Relaxed structures from a DFT study of the aqueous half-reaction [VCl(H2O)5]²⁺ + e⁻ ⇌ [VCl(H2O)5]⁺

They can include metastable forms and fragments. Learned potentials proposed many of the starting structures.

A dissolved species (1 Cl, 10 H, 5 O and 1 V atoms, charge +1, quartet), relaxed in B3LYP-D4 in a continuum of water:
17
pbc="F F F"
V -0.213 0.111 -0.145
Cl -2.435 0.737 -0.999
O -1.129 -1.056 1.442
O -0.161 -1.625 -1.443
O 0.915 1.18 -1.661
O -0.121 1.901 1.074
O 1.703 -0.47 0.699
H -0.976 2.309 1.284
H -0.849 -0.857 2.35
H 0.207 -2.444 -1.073
H 0.771 2.139 -1.707
H 1.765 -1.359 1.086
H 0.811 0.863 -2.573
H 2.474 -0.39 0.114
H -1.019 -1.877 -1.824
H -2.099 -1.007 1.457
H 0.355 1.844 1.918

A dissolved species (1 Cl, 10 H, 5 O and 1 V atoms, charge +1, quartet), relaxed in B3LYP-D4 in a continuum of water:
17
pbc="F F F"
V -0.077 -0.218 -0.182
Cl -1.304 -2.156 -1.074
O 1.894 -0.925 -0.76
O -0.199 0.784 -2.101
O 0.221 -1.204 1.726
O 0.931 1.547 0.584
O -1.946 0.685 0.458
H -0.421 -1.895 1.956
H 2.129 -1.822 -0.475
H -2.012 0.934 1.394
H 1.845 1.431 0.89
H -0.321 1.748 -2.087
H 0.488 2.056 1.282
H -0.882 0.446 -2.703
H 0.284 -0.637 2.512
H -2.722 0.126 0.288
H 2.092 -0.9 -1.711

A dissolved species (1 Cl, 10 H, 5 O and 1 V atoms, charge +1, quartet), relaxed in B3LYP-D4 in a continuum of water:
17
pbc="F F F"
V -0.078 -0.19 -0.314
Cl 0.102 -1.87 -2.108
O -0.29 1.41 -1.763
O -0.124 1.331 1.237
O -2.248 -0.258 -0.208
O 2.083 0.034 -0.332
O -0.018 -1.727 1.212
H -0.046 1.186 -2.676
H 0.176 2.239 -1.566
H -0.774 1.219 1.95
H 0.713 1.54 1.682
H -2.711 0.595 -0.19
H -2.63 -0.774 0.52
H 2.543 -0.097 0.513
H 2.524 -0.565 -0.958
H 0.409 -1.499 2.054
H 0.37 -2.577 0.947

A dissolved species with 12 outer waters (1 Cl, 34 H, 17 O and 1 V atoms, charge +1, quartet), relaxed in B3LYP-D4 in a continuum of water:
53
pbc="F F F"
V -0.91 0.258 -0.74
Cl -0.576 -1.049 -2.922
O -0.685 2.223 -1.696
O -1.159 1.351 1.09
O -3.043 0.431 -1.091
O 1.221 0.237 -0.359
O -1.223 -1.6 0.34
H -0.551 2.192 -2.678
H 0.1 2.685 -1.324
H -1.859 1.067 1.729
H -0.39 1.666 1.614
H -3.338 1.369 -1.018
H -3.582 -0.1 -0.465
H 1.472 -0.048 0.562
H 1.793 -0.259 -0.989
H -0.936 -1.589 1.294
H -0.77 -2.385 -0.066
O -0.414 -1.614 2.9
H 0.433 -1.122 2.759
H -0.972 -1.018 3.423
O 0.088 -3.589 -0.944
H 1.035 -3.484 -0.696
H 0.004 -3.107 -1.787
O 2.811 -3.098 -0.352
H 2.84 -2.459 -1.103
H 3.338 -3.858 -0.644
O 1.621 2.926 -0.331
H 2.425 3.287 -0.734
H 1.691 1.942 -0.404
O -3.236 3.175 -1.146
H -3.272 3.591 -0.271
H -2.278 3.033 -1.32
O 1.139 2.373 2.33
H 1.066 3.098 2.969
H 1.421 2.785 1.481
O 2.511 -1.195 -2.301
H 1.656 -1.237 -2.781
H 3.145 -0.782 -2.907
O -0.429 1.772 -4.36
H -0.394 0.811 -4.168
H 0.438 1.982 -4.741
O -3.237 0.568 2.666
H -3.024 0.191 3.533
H -3.569 -0.188 2.128
O -3.89 -1.361 0.822
H -4.49 -2.121 0.814
H -2.983 -1.707 0.638
O 4.02 -1.868 1.84
H 4.846 -1.46 1.536
H 3.648 -2.318 1.044
O 1.83 -0.305 2.181
H 2.724 -0.724 2.189
H 1.893 0.632 2.457

A dissolved species with 12 outer waters (1 Cl, 34 H, 17 O and 1 V atoms, charge +1, quartet), relaxed in B3LYP-D4 in a continuum of water:
53
pbc="F F F"
V -0.17 -0.263 -0.513
Cl 0.03 -2.219 -2.154
O 0.093 1.111 -2.158
O -0.364 1.403 0.873
O -2.316 -0.263 -0.714
O 1.987 -0.18 -0.198
O -0.331 -1.597 1.222
H -0.621 1.143 -2.84
H 0.207 2.039 -1.851
H -1.239 1.511 1.334
H 0.325 1.509 1.573
H -2.704 0.612 -0.97
H -2.763 -0.538 0.114
H 2.195 -0.538 0.699
H 2.521 -0.703 -0.849
H 0.453 -1.436 1.807
H -0.31 -2.562 0.997
O 3.152 -1.646 -2.167
H 2.274 -2.036 -2.365
H 3.698 -2.393 -1.877
O 1.737 1.817 2.601
H 2.276 2.178 1.851
H 1.699 2.512 3.275
O -2.929 -1.056 1.882
H -3.442 -1.783 2.265
H -1.99 -1.358 1.842
O -0.368 -4.155 0.303
H -0.2 -3.807 -0.598
H 0.415 -4.685 0.517
O 2.905 2.442 0.208
H 2.182 2.983 -0.17
H 2.661 1.524 -0.049
O 1.983 -0.906 2.431
H 2.615 -1.398 3.005
H 1.973 0.03 2.729
O -1.997 1.18 -3.921
H -1.901 1.575 -4.8
H -2.212 0.221 -4.062
O -2.756 1.653 2.102
H -2.673 1.969 3.015
H -2.949 0.69 2.177
O -3.235 2.119 -1.653
H -2.686 2.834 -1.297
H -2.849 1.921 -2.538
O 0.435 3.454 -0.753
H -0.001 2.898 -0.064
H -0.059 4.287 -0.79
O 3.741 -2.382 3.951
H 4.593 -1.943 4.097
H 3.411 -2.571 4.844
O -2.46 -1.488 -4.014
H -1.704 -1.797 -3.47
H -2.334 -1.912 -4.877
